Relaxed surfaces of Te3Sb2As2 (R-3m)

Miller indices refer to the conventional cell with roughly a = 4.1 Å, c = 41.7 Å. A slab's termination, or an adsorbate's site, needn't be the most stable one. Unless it was free, the lattice is the bulk crystal's, which may come from another functional.

A (0001) slab (2 As, 2 Sb and 3 Te atoms), relaxed in r2SCAN+D4 with the first 3 atoms held:
7
Lattice="4.1442 0 0 -2.0721 3.589 0 0 0 25.4211" pbc="T T F"
Te 2.072 1.196 10.957
Sb 0 0 13.01
Te 0 2.393 14.774
Te 0 0 7.168
Sb 0 2.393 8.922
As 2.072 1.196 17.152
As 0 0 18.333

A (1 0 -1 10) slab (8 As, 8 Sb and 12 Te atoms), relaxed in r2SCAN+D4 with the first 10 atoms held:
28
Lattice="4.1442 0 0 0 18.0259 0 0 0 24.4809" pbc="T T F"
Te 0 4.443 10.484
Sb 2.072 2.329 10.761
Te 0 0 11.228
Sb 2.072 15.696 11.695
Te 0 13.583 11.972
As 0 9.371 12.509
As 2.072 11.036 12.631
Te 2.072 6.825 13.169
Sb 0 4.711 13.445
Te 2.072 2.382 13.913
As 2.072 6.612 7.737
As 0 5.045 7.807
Te 2.072 1.865 7.901
Sb 0 17.723 8.278
Te 2.072 15.507 8.705
Te 2.072 11.091 8.943
Sb 0 13.021 8.91
As 2.072 7.269 10.11
As 0 8.863 10.057
Sb 0 17.929 14.558
As 0 13.284 14.75
Te 2.072 15.87 14.829
As 2.072 11.742 14.966
Sb 2.072 7.493 16.014
Te 0 9.453 16.065
Te 0 4.916 16.404
Sb 2.072 2.747 16.891
Te 0 0.568 17.293

A (10-14) slab (16 As, 16 Sb and 24 Te atoms), relaxed in r2SCAN+D4 with the first 22 atoms held:
56
Lattice="8.2885 0 0 0 14.3077 0 0 0 27.8093" pbc="T T F"
Sb 2.072 2.335 11.404
Sb 6.216 2.335 11.404
Te 0 4.398 11.941
Te 4.144 4.398 11.941
As 2.072 7.005 12.285
As 6.216 7.005 12.285
As 0 8.503 13.023
As 4.144 8.503 13.023
Te 2.072 11.11 13.367
Te 6.216 11.11 13.367
Sb 0 13.174 13.905
Sb 4.144 13.174 13.905
Te 2.072 1.2 14.346
Te 6.216 1.2 14.346
Sb 0 3.535 14.786
Sb 4.144 3.535 14.786
Te 2.072 5.598 15.324
Te 6.216 5.598 15.324
As 0 8.206 15.668
As 4.144 8.206 15.668
As 2.072 9.703 16.406
As 6.216 9.703 16.406
Sb 0 11.009 7.099
Te 2.103 12.813 7.397
Te 6.185 12.813 7.397
Sb 0 0.725 7.999
Sb 4.144 1.178 8.107
Te 2.021 3.014 8.463
Te 6.267 3.014 8.463
As 4.144 5.73 9.387
As 0 5.803 9.407
As 2.083 7.232 9.837
As 6.205 7.232 9.837
Te 0 9.906 9.814
Te 4.144 9.877 9.802
Sb 2.156 11.825 10.417
Sb 6.132 11.825 10.417
Te 0 0.042 10.824
Te 4.144 0.008 10.857
Te 0 12.274 16.905
Te 4.144 12.271 16.884
Sb 2.019 0.165 17.45
Sb 6.27 0.165 17.45
Te 0 2.42 17.731
Te 4.144 2.306 18.096
Sb 2.06 5.057 18.179
Sb 6.228 5.057 18.179
As 2.082 9.452 18.847
As 6.206 9.452 18.847
Te 0 6.876 18.88
Te 4.144 6.872 18.889
As 0 10.901 19.302
As 4.144 10.999 19.279
Te 1.972 13.687 20.187
Te 6.317 13.687 20.187
Sb 4.144 1.063 20.712

A (10-17) slab (8 As, 8 Sb and 12 Te atoms), relaxed in r2SCAN+D4 with the first 14 atoms held:
28
Lattice="4.1442 0 0 -2.0721 15.8726 0 0 0 23.8285" pbc="T T F"
As 2.072 7.126 10.189
Sb 2.072 2.375 10.323
Te 0 0 10.39
Te 0 4.505 10.408
Te 2.072 11.368 10.371
Sb 0 13.498 10.457
As 0 8.746 10.591
As 0 9.02 13.238
Te 2.072 1.894 13.439
Sb 0 4.268 13.372
Te 0 13.261 13.42
Te 2.072 6.399 13.457
Sb 2.072 15.391 13.505
As 2.072 10.64 13.64
Te 0 9.276 7.134
Sb 0 0.19 7.382
Te 2.072 2.39 7.423
Sb 2.072 11.215 7.459
Te 0 13.819 7.494
As 0 5.218 7.739
As 2.072 6.797 7.771
As 2.072 10.969 16.058
As 0 12.548 16.09
Te 0 3.947 16.335
Sb 2.072 1.704 16.446
Sb 2.072 6.552 16.37
Te 2.072 15.377 16.406
Te 0 8.49 16.694
